Relaxed structures from a DFT study of these cases:
- solid C12H28O4Si (SMILES CC(C)O[Si](OC(C)C)(OC(C)C)OC(C)C); molecular crystal, 2 formula units per primitive cell
- gaseous C12H28O4Si (SMILES CC(C)O[Si](OC(C)C)(OC(C)C)OC(C)C); 2 formula units per primitive cell

They can include metastable forms, forms that only their symmetry keeps from distorting, and reference structures, such as a clean host or a free molecule. Many lattices were held, and may come from another functional.

The crystal (C12H28O4Si), relaxed in rev-vdW-DF2 with the lattice free:
{"group": "I4_1/a", "origin": 2, "cell": {"a": 7.972, "c": 24.241}, "sites": [["C", "16f", 0.1143, 0.0084, 0.413], ["C", "16f", 0.1608, 0.0269, 0.2489], ["C", "16f", 0.1869, 0.032, 0.1868], ["H", "16f", 0.0166, 0.1026, 0.4218], ["H", "16f", 0.0694, 0.4282, 0.7405], ["H", "16f", 0.0746, 0.3879, 0.569], ["H", "16f", 0.102, 0.3619, 0.9861], ["H", "16f", 0.1219, 0.0321, 0.9264], ["H", "16f", 0.1237, 0.4925, 0.632], ["H", "16f", 0.2208, 0.4991, 0.2293], ["O", "16f", 0.0292, 0.078, 0.1609], ["Si", "4a", 0, 0.25, 0.125]]}

A free molecule (12 C, 28 H, 4 O and 1 Si atoms), relaxed in rev-vdW-DF2:
45
pbc="F F F"
H -0.946 3.23 -2.591
H -0.695 3.66 -0.877
H -2.324 3.792 -1.6
H -3.617 1.584 -2.173
H -2.814 0.023 -1.832
H -2.227 1.058 -3.168
H 1.53 3.578 2.682
H 0.33 2.483 3.431
H -0.057 3.32 1.902
H 3.272 1.618 2.643
H 2.802 0.087 1.848
H 2.053 0.554 3.405
H -2.709 -3.268 0.169
H -1.016 -3.683 -0.217
H -1.725 -4.19 1.343
H -2.194 -2.354 3.155
H -1.8 -0.656 2.758
H -3.183 -1.464 1.96
H 2.539 -0.848 -3.625
H 1.812 0.545 -2.774
H 3.356 -0.149 -2.197
H 2.518 -3.179 -2.426
H 3.324 -2.446 -1.008
H 1.768 -3.297 -0.808
H -2.112 1.737 -0.172
H 1.708 2.017 0.723
H -0.218 -2.2 1.618
H 0.622 -1.553 -2.169
O -0.427 1.041 -1.193
O 0.237 0.724 1.452
O -1.229 -1.07 0.18
O 1.419 -0.694 -0.439
C -1.397 3.198 -1.587
C -2.647 1.062 -2.149
C 0.747 2.832 2.473
C 2.432 0.935 2.443
C -1.699 -3.385 0.593
C -2.161 -1.609 2.345
C 2.376 -0.388 -2.638
C 2.348 -2.645 -1.478
C -1.687 1.758 -1.195
C 1.319 1.657 1.697
C -1.246 -2.077 1.223
C 1.614 -1.337 -1.724
Si 0 0 0

A free molecule (12 C, 28 H, 4 O and 1 Si atoms), relaxed in rev-vdW-DF2:
45
pbc="F F F"
H 3.468 2.448 0.028
H 1.912 3.303 -0.157
H 3.068 3.253 -1.518
H 3.415 0.979 -2.777
H 2.494 -0.446 -2.214
H 3.826 0.209 -1.216
H -1.975 4.168 1.014
H -2.619 3.315 -0.419
H -0.88 3.703 -0.319
H -2.935 2.276 2.556
H -2.473 0.585 2.204
H -3.581 1.458 1.103
H -0.233 -3.118 -2.872
H -0.449 -3.608 -1.169
H -1.827 -3.695 -2.303
H -2.915 -1.453 -3.118
H -2.225 0.085 -2.522
H -1.309 -0.913 -3.69
H 2.436 -1.802 3.339
H 2.205 -0.224 2.531
H 1.064 -0.754 3.803
H -0.583 -3.397 1.645
H 0.734 -3.725 2.807
H -0.616 -2.645 3.263
H 1.178 1.633 -1.852
H -0.623 2.133 1.596
H -1.996 -1.693 -0.797
H 1.441 -2.073 1.053
O 1.488 0.688 -0.014
O -1.227 1.082 -0.106
O -0.098 -0.983 -1.309
O -0.163 -0.788 1.429
C 2.653 2.677 -0.676
C 2.997 0.476 -1.89
C -1.759 3.391 0.264
C -2.697 1.562 1.752
C -0.935 -3.114 -2.023
C -1.984 -0.945 -2.82
C 1.684 -1.093 2.958
C 0.041 -2.955 2.436
C 2.016 1.388 -1.17
C -1.509 2.05 0.936
C -1.315 -1.684 -1.671
C 0.808 -1.754 1.905
Si 0 0 0
